Relaxed structures from a DFT study of As on Ge's site at the I3 (T2) stacking fault on (0001) in Ge (P63/mmc)

They can include metastable forms, forms that only their symmetry keeps from distorting, and reference structures, such as a clean host or a free molecule. Many lattices were held, and may come from another functional. Learned potentials proposed many of the starting structures, and made any amorphous part.

A periodic cell with the fault and a point defect at one site (1 As and 191 Ge atoms, charge +1), relaxed in r2SCAN:
192
Lattice="11.9986 -6.9274 0 0 13.8548 0 0 0 26.3789" pbc="T T T"
Ge 6.001 -3.463 0.02
Ge 10 -3.463 0.021
Ge 0.001 0.001 0.02
Ge 4.001 0 0.02
Ge 8 0 0.02
Ge 2.001 3.464 0.02
Ge 6 3.464 0.02
Ge 10 3.464 0.021
Ge 0.001 6.928 0.02
Ge 4.001 6.928 0.02
Ge 8 6.928 0.021
Ge 2.001 10.392 0.02
Ge 6.001 -3.464 2.492
Ge 9.999 -3.463 2.492
Ge 0.001 0 2.491
Ge 4 0 2.491
Ge 8 0 2.491
Ge 2 3.464 2.491
Ge 6.001 3.464 2.491
Ge 10 3.464 2.492
Ge 0.001 6.928 2.492
Ge 4 6.928 2.491
Ge 8 6.928 2.492
Ge 2 10.391 2.492
Ge 9.999 -5.773 3.321
Ge 3.999 -2.31 3.319
Ge 7.999 -2.309 3.322
Ge 1.999 1.154 3.318
Ge 5.999 1.154 3.318
Ge 9.998 1.154 3.321
Ge -0.001 4.618 3.319
Ge 3.999 4.618 3.318
Ge 8 4.618 3.32
Ge 2 8.081 3.322
Ge 5.999 8.081 3.321
Ge 0 11.546 3.321
Ge 10 -5.773 5.794
Ge 7.998 -2.309 5.794
Ge 11.996 -2.308 5.791
Ge 1.999 1.154 5.789
Ge 5.999 1.154 5.789
Ge 9.997 1.155 5.794
Ge 3.999 4.618 5.789
Ge 8.001 4.619 5.791
Ge 2 8.08 5.794
Ge 5.998 8.08 5.794
Ge 0 11.546 5.794
Ge 3.999 11.543 5.791
Ge 5.999 -3.465 6.621
Ge 9.998 -3.463 6.621
Ge 0.003 0.002 6.625
Ge 4 -0.001 6.615
Ge 7.997 0.002 6.625
Ge 2 3.464 6.614
Ge 6 3.464 6.614
Ge 10 3.464 6.621
Ge -0.001 6.928 6.621
Ge 4 6.924 6.625
Ge 8.001 6.928 6.621
Ge 2 10.39 6.621
Ge 9.996 -3.463 9.094
Ge 3.999 -0.011 9.088
Ge 8 -0.002 9.102
Ge 11.996 0.001 9.094
Ge 1.99 3.468 9.088
Ge 6.008 3.468 9.088
Ge 10.001 3.464 9.095
Ge 3.999 6.929 9.102
Ge 8 6.929 9.095
Ge 11.996 6.926 9.103
Ge 1.999 10.388 9.094
Ge 5.999 10.388 9.094
Ge 9.998 -5.771 9.925
Ge 7.995 -2.312 9.925
Ge 11.991 -2.307 9.921
Ge 2.009 1.16 9.906
Ge 5.987 1.16 9.906
Ge 9.997 1.157 9.925
Ge 3.998 4.605 9.906
Ge 8.004 4.621 9.921
Ge 1.996 8.079 9.925
Ge 6 8.08 9.925
Ge 0.001 11.543 9.925
Ge 3.998 11.538 9.921
Ge 10.002 -5.774 12.375
Ge 7.999 -2.306 12.375
Ge 11.989 -2.303 12.37
Ge 1.962 1.133 12.364
Ge 6.037 1.132 12.364
Ge 9.996 1.154 12.375
Ge 8.009 4.624 12.37
Ge 3.999 4.662 12.364
Ge 2.002 8.08 12.375
Ge 5.997 8.08 12.375
Ge 0.001 11.549 12.375
Ge 4 11.534 12.37
Ge 7.999 -4.619 13.213
Ge 11.99 -4.6 13.223
Ge 5.986 -1.172 13.223
Ge 9.993 -1.152 13.215
As 3.999 2.309 13.206
Ge 8.006 2.327 13.223
Ge 1.979 5.77 13.223
Ge 6.019 5.77 13.223
Ge 10.003 5.775 13.215
Ge -0.001 9.236 13.214
Ge 3.999 9.231 13.215
Ge 2.011 12.683 13.223
Ge 7.999 -4.619 15.689
Ge 11.988 -4.612 15.695
Ge 5.999 -1.167 15.695
Ge 9.997 -1.154 15.69
Ge 4 2.309 15.734
Ge 8.009 2.315 15.695
Ge 1.989 5.778 15.695
Ge 6.01 5.778 15.695
Ge 10 5.773 15.69
Ge 0 9.236 15.689
Ge 3.999 9.235 15.69
Ge 2 12.688 15.695
Ge 8.004 -2.313 16.52
Ge 11.994 -2.306 16.525
Ge 1.98 1.143 16.509
Ge 6.02 1.143 16.51
Ge 10.005 1.153 16.52
Ge 4 4.642 16.51
Ge 8.005 4.621 16.526
Ge 11.995 4.615 16.521
Ge 1.999 8.088 16.521
Ge 6.001 8.088 16.521
Ge 9.994 8.08 16.52
Ge 4 11.54 16.526
Ge 9.998 -5.772 18.972
Ge 7.997 -2.31 18.972
Ge 11.995 -2.308 18.976
Ge 2.004 1.157 18.969
Ge 5.994 1.157 18.969
Ge 9.999 1.155 18.972
Ge 3.999 4.612 18.969
Ge 8.001 4.619 18.976
Ge 1.998 8.081 18.972
Ge 6 8.081 18.972
Ge 0 11.544 18.972
Ge 3.999 11.542 18.976
Ge 6 -3.465 19.8
Ge 9.998 -3.463 19.799
Ge 0.001 0 19.792
Ge 4 -0.002 19.796
Ge 7.999 0.001 19.792
Ge 1.998 3.465 19.796
Ge 6.002 3.465 19.797
Ge 10 3.464 19.799
Ge 0 6.929 19.8
Ge 4 6.927 19.792
Ge 8 6.929 19.799
Ge 2 10.39 19.799
Ge 6.001 -3.464 22.273
Ge 10 -3.463 22.272
Ge 0.003 0.002 22.268
Ge 4.001 0.001 22.271
Ge 7.998 0.002 22.268
Ge 2.002 3.464 22.271
Ge 6 3.464 22.271
Ge 10 3.464 22.272
Ge 0.001 6.928 22.273
Ge 4.001 6.926 22.268
Ge 8.001 6.928 22.272
Ge 2.001 10.391 22.272
Ge 10 -5.773 23.099
Ge 4 -2.309 23.099
Ge 7.999 -2.308 23.099
Ge 2 1.155 23.1
Ge 5.999 1.154 23.1
Ge 9.998 1.155 23.099
Ge 0 4.618 23.099
Ge 4 4.618 23.1
Ge 7.999 4.618 23.099
Ge 2.001 8.081 23.099
Ge 5.999 8.081 23.099
Ge 0.001 11.547 23.099
Ge 9.999 -5.773 25.571
Ge 4 -2.309 25.571
Ge 7.999 -2.309 25.571
Ge 2 1.155 25.571
Ge 5.999 1.154 25.571
Ge 9.999 1.154 25.571
Ge 0 4.618 25.571
Ge 4 4.618 25.571
Ge 7.999 4.618 25.571
Ge 2 8.082 25.571
Ge 5.999 8.082 25.571
Ge 0 11.546 25.571

A periodic cell with the fault and a point defect at one site (1 As and 191 Ge atoms, charge +1), relaxed in r2SCAN:
192
Lattice="11.9986 -6.9274 0 0 13.8548 0 0 0 26.3789" pbc="T T T"
Ge 6 -3.463 0.02
Ge 10 -3.464 0.021
Ge 0.001 0 0.02
Ge 4.001 0 0.02
Ge 8 0 0.02
Ge 2.001 3.464 0.02
Ge 6 3.464 0.021
Ge 10 3.464 0.02
Ge 0.001 6.927 0.02
Ge 4 6.927 0.02
Ge 8 6.928 0.02
Ge 2.001 10.391 0.021
Ge 6 -3.463 2.492
Ge 10 -3.464 2.493
Ge 0 0 2.491
Ge 4.001 0 2.491
Ge 8 0 2.492
Ge 2 3.464 2.491
Ge 6 3.464 2.493
Ge 10 3.464 2.491
Ge 0.001 6.927 2.492
Ge 4 6.927 2.491
Ge 8 6.928 2.492
Ge 2.001 10.392 2.493
Ge 9.999 -5.774 3.321
Ge 4 -2.309 3.321
Ge 7.999 -2.309 3.319
Ge 2 1.154 3.317
Ge 5.998 1.154 3.321
Ge 9.999 1.154 3.319
Ge 0.001 4.618 3.322
Ge 3.998 4.618 3.321
Ge 7.999 4.618 3.319
Ge 2 8.082 3.319
Ge 5.999 8.082 3.319
Ge 0 11.546 3.321
Ge 9.998 -5.773 5.794
Ge 4 -2.31 5.794
Ge 7.998 -2.309 5.79
Ge 2 1.154 5.789
Ge 6 1.154 5.794
Ge 9.999 1.154 5.79
Ge 0 4.618 5.794
Ge 4 4.618 5.794
Ge 8 4.618 5.79
Ge 2 8.081 5.79
Ge 5.999 8.082 5.79
Ge 0 11.545 5.794
Ge 6.001 -3.464 6.62
Ge 9.999 -3.463 6.62
Ge 0.004 0.002 6.622
Ge 3.997 0.002 6.622
Ge 8.001 0 6.62
Ge 2.001 3.46 6.622
Ge 6.001 3.464 6.619
Ge 9.999 3.463 6.62
Ge 0.001 6.929 6.62
Ge 4.001 6.929 6.62
Ge 7.999 6.927 6.62
Ge 2.001 10.39 6.62
Ge 6.005 -3.467 9.093
Ge 9.995 -3.462 9.092
Ge 4.021 -0.013 9.102
Ge 8.005 -0.003 9.093
Ge 2 3.488 9.102
Ge 6.004 3.466 9.092
Ge 9.994 3.46 9.093
Ge 0 6.933 9.093
Ge 4 6.933 9.093
Ge 7.994 6.924 9.093
Ge 11.978 6.915 9.102
Ge 2 10.386 9.092
Ge 7.997 -2.309 9.925
Ge 11.989 -2.303 9.919
Ge 2 1.154 9.876
Ge 6.01 1.158 9.919
Ge 9.999 1.154 9.926
Ge 4.008 4.624 9.919
Ge 8 4.618 9.925
Ge 11.997 4.606 9.919
Ge 1.999 8.08 9.925
Ge 5.999 8.081 9.926
Ge 9.988 8.086 9.919
Ge 4.001 11.533 9.919
Ge 4.021 -2.307 12.367
Ge 8.005 -2.313 12.375
Ge 6.009 1.135 12.367
As 2.001 1.154 12.375
Ge 9.999 1.154 12.378
Ge 0.013 4.635 12.367
Ge 3.988 4.635 12.367
Ge 7.995 4.615 12.375
Ge 11.979 4.62 12.367
Ge 2 8.088 12.375
Ge 6 8.082 12.378
Ge 9.992 8.063 12.367
Ge 8.004 -4.618 13.215
Ge 11.965 -4.599 13.223
Ge 6.01 -1.162 13.219
Ge 10 -1.159 13.215
Ge 4.034 2.328 13.224
Ge 7.995 2.31 13.216
Ge 2 5.784 13.219
Ge 5.999 5.768 13.216
Ge 9.989 5.766 13.219
Ge 0.003 9.239 13.215
Ge 3.996 9.238 13.216
Ge 2 12.659 13.224
Ge 7.999 -4.618 15.69
Ge 6.003 -1.157 15.693
Ge 9.998 -1.155 15.69
Ge 2 -1.149 15.706
Ge 0.006 2.305 15.706
Ge 3.995 2.306 15.706
Ge 8 2.309 15.691
Ge 2 5.776 15.693
Ge 6.001 5.773 15.691
Ge 9.996 5.77 15.693
Ge 0.001 9.235 15.69
Ge 4 9.235 15.691
Ge 4.006 -2.312 16.517
Ge 8.003 -2.311 16.52
Ge 2.001 1.154 16.532
Ge 6.005 1.152 16.518
Ge 10 1.154 16.518
Ge 0.002 4.623 16.517
Ge 4 4.624 16.517
Ge 7.998 4.617 16.52
Ge 11.995 4.616 16.517
Ge 2.001 8.085 16.52
Ge 6.001 8.082 16.518
Ge 9.996 8.079 16.517
Ge 9.999 -5.773 18.971
Ge 7.998 -2.31 18.972
Ge 1.999 1.153 18.985
Ge 5.998 1.155 18.972
Ge 9.999 1.153 18.97
Ge -0.001 4.616 18.971
Ge 4 4.616 18.971
Ge 7.999 4.617 18.972
Ge 1.999 8.081 18.972
Ge 5.999 8.081 18.97
Ge 0.001 11.545 18.971
Ge 3.998 11.545 18.971
Ge 6 -3.464 19.796
Ge 9.999 -3.464 19.797
Ge 4.002 -0.002 19.799
Ge 8 0 19.795
Ge 2 3.466 19.799
Ge 6 3.464 19.798
Ge 10 3.463 19.795
Ge 0.001 6.927 19.796
Ge 4.001 6.927 19.795
Ge 7.999 6.927 19.795
Ge 11.996 6.925 19.799
Ge 2 10.39 19.797
Ge 6 -3.463 22.271
Ge 10 -3.464 22.271
Ge 0.001 0 22.273
Ge 4.001 0 22.272
Ge 8 0.001 22.27
Ge 2.001 3.464 22.272
Ge 6 3.464 22.272
Ge 10.001 3.464 22.27
Ge 0.001 6.927 22.27
Ge 4.001 6.927 22.27
Ge 8 6.928 22.27
Ge 2.001 10.391 22.271
Ge 9.998 -5.773 23.1
Ge 3.999 -2.31 23.1
Ge 7.999 -2.309 23.099
Ge 2 1.154 23.1
Ge 6 1.154 23.1
Ge 9.999 1.154 23.099
Ge 0 4.618 23.1
Ge 4 4.618 23.1
Ge 8 4.618 23.099
Ge 2 8.081 23.099
Ge 5.999 8.082 23.099
Ge 0 11.545 23.1
Ge 9.999 -5.773 25.571
Ge 3.999 -2.31 25.571
Ge 7.999 -2.309 25.571
Ge 2 1.154 25.571
Ge 6 1.155 25.571
Ge 9.999 1.154 25.57
Ge 0 4.618 25.571
Ge 4 4.618 25.571
Ge 7.999 4.618 25.571
Ge 2 8.081 25.571
Ge 5.999 8.082 25.571
Ge 0 11.545 25.571

A periodic cell with the fault and a point defect at one site (1 As and 191 Ge atoms, charge +1), relaxed in r2SCAN:
192
Lattice="11.9986 -6.9274 0 0 13.8548 0 0 0 26.3789" pbc="T T T"
Ge 6 -3.464 0.018
Ge 10 -3.464 0.018
Ge 0.001 0 0.015
Ge 4 0 0.015
Ge 8 0 0.018
Ge 2.001 3.464 0.015
Ge 6 3.464 0.018
Ge 10 3.464 0.019
Ge 0.001 6.927 0.018
Ge 4.001 6.927 0.018
Ge 8 6.928 0.018
Ge 2.001 10.391 0.018
Ge 6.001 -3.464 2.49
Ge 10.001 -3.464 2.49
Ge 4.003 -0.001 2.486
Ge 8.001 0 2.49
Ge 2.001 3.467 2.486
Ge 6.001 3.464 2.49
Ge 10 3.464 2.49
Ge 0.001 6.928 2.49
Ge 4.001 6.928 2.49
Ge 8 6.928 2.49
Ge 2.001 10.392 2.49
Ge -0.001 13.854 2.487
Ge 10 -5.773 3.319
Ge 4 -2.309 3.318
Ge 7.999 -2.31 3.317
Ge 2 1.154 3.305
Ge 5.999 1.154 3.318
Ge 9.999 1.154 3.319
Ge 0.001 4.618 3.318
Ge 3.999 4.618 3.318
Ge 7.999 4.618 3.318
Ge 2 8.081 3.317
Ge 5.999 8.082 3.319
Ge 0 11.546 3.318
Ge 9.995 -5.77 5.792
Ge 7.998 -2.308 5.788
Ge 11.994 -2.307 5.791
Ge 2.001 1.154 5.777
Ge 6.004 1.157 5.791
Ge 9.999 1.155 5.791
Ge 4.005 4.62 5.791
Ge 8.001 4.62 5.788
Ge 2 8.079 5.788
Ge 5.999 8.081 5.79
Ge 0.001 11.54 5.791
Ge 4 11.54 5.791
Ge 6.002 -3.464 6.621
Ge 9.997 -3.462 6.62
Ge 0.007 0.003 6.607
Ge 3.996 0.003 6.607
Ge 8.001 -0.001 6.622
Ge 2.001 3.458 6.607
Ge 6.003 3.465 6.62
Ge 9.999 3.464 6.622
Ge 0.001 6.929 6.622
Ge 4 6.929 6.622
Ge 8 6.927 6.622
Ge 2.001 10.388 6.62
Ge 5.999 -3.46 9.093
Ge 9.988 -3.457 9.091
Ge 4.035 -0.02 9.085
Ge 7.996 -0.001 9.094
Ge 2 3.504 9.085
Ge 6.01 3.47 9.09
Ge 10 3.469 9.094
Ge 0.003 6.925 9.094
Ge 3.997 6.924 9.094
Ge 8.004 6.926 9.094
Ge 11.965 6.908 9.085
Ge 2 10.379 9.091
Ge 9.991 -5.754 9.943
Ge 7.993 -2.306 9.935
Ge 11.978 -2.312 9.943
As 2 1.154 9.933
Ge 6.007 1.173 9.942
Ge 9.999 1.155 9.932
Ge 4.019 4.615 9.943
Ge 8.004 4.621 9.935
Ge 1.999 8.075 9.935
Ge 5.999 8.081 9.932
Ge 0.013 11.529 9.943
Ge 3.987 11.528 9.943
Ge 4.01 -2.315 12.39
Ge 8.001 -2.31 12.385
Ge 6.01 1.15 12.39
Ge 2 1.155 12.431
Ge 10 1.155 12.384
Ge 0 4.63 12.391
Ge 4.001 4.63 12.391
Ge 7.998 4.618 12.385
Ge 11.99 4.612 12.391
Ge 2 8.084 12.385
Ge 6 8.082 12.384
Ge 9.989 8.077 12.391
Ge 7.994 -4.616 13.218
Ge 11.979 -4.607 13.207
Ge 6.004 -1.157 13.218
Ge 9.994 -1.151 13.217
Ge 4.02 2.321 13.207
Ge 8.004 2.312 13.217
Ge 2 5.778 13.218
Ge 6.004 5.776 13.217
Ge 9.994 5.77 13.218
Ge 0 9.231 13.217
Ge 4 9.231 13.217
Ge 2 12.676 13.207
Ge 7.998 -4.618 15.693
Ge 2 -1.151 15.69
Ge 6.001 -1.155 15.693
Ge 9.998 -1.154 15.693
Ge 0.004 2.307 15.69
Ge 3.996 2.307 15.69
Ge 8 2.309 15.693
Ge 2 5.774 15.693
Ge 6 5.773 15.693
Ge 9.998 5.772 15.694
Ge 0 9.236 15.693
Ge 4 9.235 15.693
Ge 10 -5.773 16.515
Ge 4.001 -2.309 16.514
Ge 8.001 -2.309 16.519
Ge 2.001 1.155 16.52
Ge 6.001 1.155 16.515
Ge 10 1.155 16.519
Ge 0.001 4.619 16.515
Ge 4 4.619 16.515
Ge 7.999 4.618 16.519
Ge 2.001 8.083 16.519
Ge 6 8.082 16.519
Ge 0.001 11.546 16.515
Ge 9.999 -5.772 18.968
Ge 7.998 -2.31 18.971
Ge 11.997 -2.311 18.968
Ge 1.999 1.154 18.973
Ge 5.998 1.155 18.968
Ge 9.998 1.154 18.971
Ge 4 4.616 18.968
Ge 7.999 4.618 18.971
Ge 1.999 8.081 18.971
Ge 5.999 8.081 18.971
Ge 0.001 11.545 18.969
Ge 3.998 11.545 18.968
Ge 5.999 -3.464 19.794
Ge 9.999 -3.464 19.795
Ge -0.001 -0.001 19.794
Ge 4 -0.001 19.794
Ge 7.998 0.001 19.794
Ge 2 3.464 19.794
Ge 6 3.464 19.795
Ge 10 3.464 19.794
Ge 0 6.926 19.794
Ge 4 6.926 19.794
Ge 8 6.928 19.794
Ge 2 10.39 19.795
Ge 6 -3.463 22.268
Ge 10 -3.464 22.268
Ge 0 0 22.268
Ge 4.001 0 22.268
Ge 8 0 22.268
Ge 2.001 3.464 22.268
Ge 6 3.464 22.269
Ge 10 3.464 22.268
Ge 0.001 6.927 22.269
Ge 4.001 6.927 22.268
Ge 8 6.927 22.268
Ge 2.001 10.391 22.268
Ge 9.999 -5.773 23.097
Ge 3.999 -2.31 23.096
Ge 7.999 -2.309 23.097
Ge 2 1.154 23.095
Ge 5.999 1.154 23.097
Ge 9.999 1.154 23.097
Ge 0 4.618 23.097
Ge 3.999 4.618 23.097
Ge 7.999 4.618 23.097
Ge 2 8.081 23.097
Ge 5.999 8.082 23.097
Ge 0 11.545 23.097
Ge 9.998 -5.773 25.568
Ge 3.999 -2.31 25.568
Ge 7.999 -2.309 25.569
Ge 2 1.154 25.567
Ge 6 1.154 25.568
Ge 9.999 1.154 25.569
Ge -0.001 4.618 25.568
Ge 4 4.618 25.568
Ge 7.999 4.618 25.569
Ge 2 8.081 25.569
Ge 5.999 8.081 25.569
Ge 0 11.544 25.568

A periodic cell with the fault and a point defect at one site (1 As and 191 Ge atoms, charge +1), relaxed in r2SCAN:
192
Lattice="11.9986 -6.9274 0 0 13.8548 0 0 0 26.3789" pbc="T T T"
Ge 6 -3.464 0.016
Ge 9.999 -3.465 0.018
Ge 0.001 0 0.016
Ge 3.999 0.001 0.019
Ge 8 0 0.017
Ge 2.001 3.463 0.019
Ge 6 3.464 0.016
Ge 10.001 3.464 0.018
Ge 0.001 6.928 0.016
Ge 4 6.928 0.017
Ge 8.001 6.929 0.018
Ge 1.999 10.392 0.019
Ge 6.002 -3.464 2.486
Ge 9.999 -3.463 2.491
Ge 0.002 0 2.489
Ge 4.001 0 2.491
Ge 8 0.001 2.487
Ge 2.001 3.465 2.491
Ge 5.999 3.463 2.487
Ge 10 3.463 2.491
Ge 0.001 6.929 2.486
Ge 4 6.928 2.487
Ge 8 6.928 2.491
Ge 2.001 10.391 2.491
Ge 10.002 -5.775 3.321
Ge 4.001 -2.31 3.314
Ge 7.999 -2.309 3.317
Ge 1.997 1.153 3.321
Ge 6 1.155 3.317
Ge 9.999 1.154 3.317
Ge 0 4.62 3.314
Ge 4 4.619 3.317
Ge 7.998 4.617 3.314
Ge 2 8.081 3.317
Ge 5.999 8.082 3.317
Ge 0 11.549 3.321
Ge 9.979 -5.762 5.8
Ge 4.004 -2.312 5.783
Ge 7.994 -2.306 5.787
Ge 9.998 1.149 5.788
Ge 2.021 1.166 5.799
Ge 6.004 1.157 5.788
Ge 0 4.623 5.783
Ge 4.004 4.621 5.788
Ge 7.995 4.615 5.782
Ge 2 8.076 5.788
Ge 5.994 8.084 5.788
Ge 0 11.522 5.799
Ge 6.001 -3.464 6.622
Ge 10.001 -3.451 6.617
Ge 0.002 0 6.578
Ge 4.011 -0.006 6.618
Ge 8 0 6.623
Ge 2 3.476 6.618
Ge 5.999 3.464 6.623
Ge 9.989 3.458 6.617
Ge 0.001 6.929 6.623
Ge 4 6.928 6.623
Ge 7.989 6.921 6.617
Ge 2.012 10.386 6.618
Ge 6.005 -3.467 9.094
Ge 10.011 -3.446 9.086
As -0.001 0 9.1
Ge 4.009 -0.019 9.087
Ge 7.999 0 9.096
Ge 1.988 3.481 9.087
Ge 5.995 3.461 9.094
Ge 9.979 3.466 9.087
Ge 0.001 6.933 9.094
Ge 4 6.927 9.095
Ge 7.991 6.908 9.086
Ge 2.021 10.393 9.087
Ge 9.96 -5.751 9.944
Ge 4.009 -2.315 9.941
Ge 7.999 -2.313 9.935
Ge 2.036 1.175 9.944
Ge 5.996 1.156 9.935
Ge 10.001 1.156 9.935
Ge -0.001 4.63 9.941
Ge 3.998 4.614 9.935
Ge 7.989 4.612 9.941
Ge 1.997 8.083 9.935
Ge 6.002 8.083 9.935
Ge 0 11.501 9.945
Ge 10.012 -5.779 12.403
Ge 4.007 -2.312 12.39
Ge 8.003 -2.307 12.385
Ge 1.989 1.148 12.402
Ge 6.001 1.152 12.385
Ge 9.997 1.156 12.385
Ge 0.001 4.626 12.39
Ge 3.998 4.621 12.385
Ge 7.994 4.615 12.39
Ge 2.004 8.084 12.385
Ge 6 8.079 12.385
Ge 0.001 11.56 12.402
Ge 7.998 -4.618 13.206
Ge 2.009 -1.16 13.222
Ge 6.002 -1.156 13.216
Ge 9.998 -1.152 13.216
Ge 0.001 2.319 13.222
Ge 4.001 2.31 13.206
Ge 7.997 2.307 13.216
Ge 2 5.775 13.217
Ge 5.997 5.772 13.216
Ge 9.99 5.768 13.222
Ge 0 9.235 13.206
Ge 4.002 9.235 13.216
Ge 8.002 -4.62 15.687
Ge 2.001 -1.155 15.698
Ge 6 -1.155 15.692
Ge 9.999 -1.154 15.692
Ge 0.001 2.31 15.698
Ge 3.997 2.308 15.687
Ge 7.999 2.309 15.692
Ge 2 5.774 15.693
Ge 5.999 5.773 15.692
Ge 9.998 5.772 15.698
Ge 0 9.24 15.687
Ge 4 9.236 15.692
Ge 10 -5.772 16.519
Ge 4.003 -2.31 16.518
Ge 8.001 -2.31 16.515
Ge 2.001 1.155 16.519
Ge 5.999 1.155 16.516
Ge 10.001 1.156 16.515
Ge 0.001 4.621 16.518
Ge 4 4.618 16.516
Ge 7.998 4.618 16.518
Ge 2 8.084 16.515
Ge 6.002 8.083 16.515
Ge 0.001 11.546 16.519
Ge 9.998 -5.773 18.971
Ge 3.999 -2.31 18.971
Ge 7.998 -2.311 18.968
Ge 2 1.154 18.971
Ge 5.998 1.155 18.969
Ge 9.999 1.155 18.969
Ge -0.001 4.618 18.971
Ge 3.999 4.617 18.969
Ge 7.998 4.617 18.971
Ge 1.998 8.082 18.969
Ge 5.999 8.082 18.969
Ge -0.001 11.545 18.971
Ge 5.999 -3.464 19.795
Ge 9.999 -3.463 19.794
Ge 0 0 19.794
Ge 4 0 19.795
Ge 7.999 0 19.791
Ge 2 3.464 19.795
Ge 5.999 3.464 19.796
Ge 9.999 3.463 19.794
Ge 0 6.927 19.795
Ge 4 6.928 19.792
Ge 7.999 6.927 19.794
Ge 2 10.391 19.794
Ge 6 -3.464 22.269
Ge 10 -3.463 22.268
Ge 0 0 22.268
Ge 4 0 22.268
Ge 8 0 22.266
Ge 2 3.464 22.268
Ge 5.999 3.464 22.27
Ge 9.999 3.464 22.268
Ge 0.001 6.928 22.27
Ge 4 6.927 22.266
Ge 8 6.927 22.268
Ge 2.001 10.391 22.268
Ge 9.999 -5.773 23.096
Ge 3.999 -2.309 23.098
Ge 7.999 -2.309 23.096
Ge 1.999 1.154 23.096
Ge 5.999 1.154 23.096
Ge 9.998 1.155 23.096
Ge 0 4.618 23.098
Ge 3.998 4.618 23.097
Ge 7.999 4.618 23.098
Ge 2 8.082 23.096
Ge 5.999 8.081 23.096
Ge 0 11.545 23.096
Ge 9.998 -5.773 25.567
Ge 3.999 -2.309 25.57
Ge 7.999 -2.309 25.567
Ge 2 1.154 25.567
Ge 5.999 1.154 25.568
Ge 9.998 1.155 25.568
Ge 0 4.617 25.57
Ge 3.999 4.618 25.568
Ge 7.999 4.618 25.57
Ge 2 8.082 25.568
Ge 5.999 8.081 25.568
Ge 0 11.545 25.567
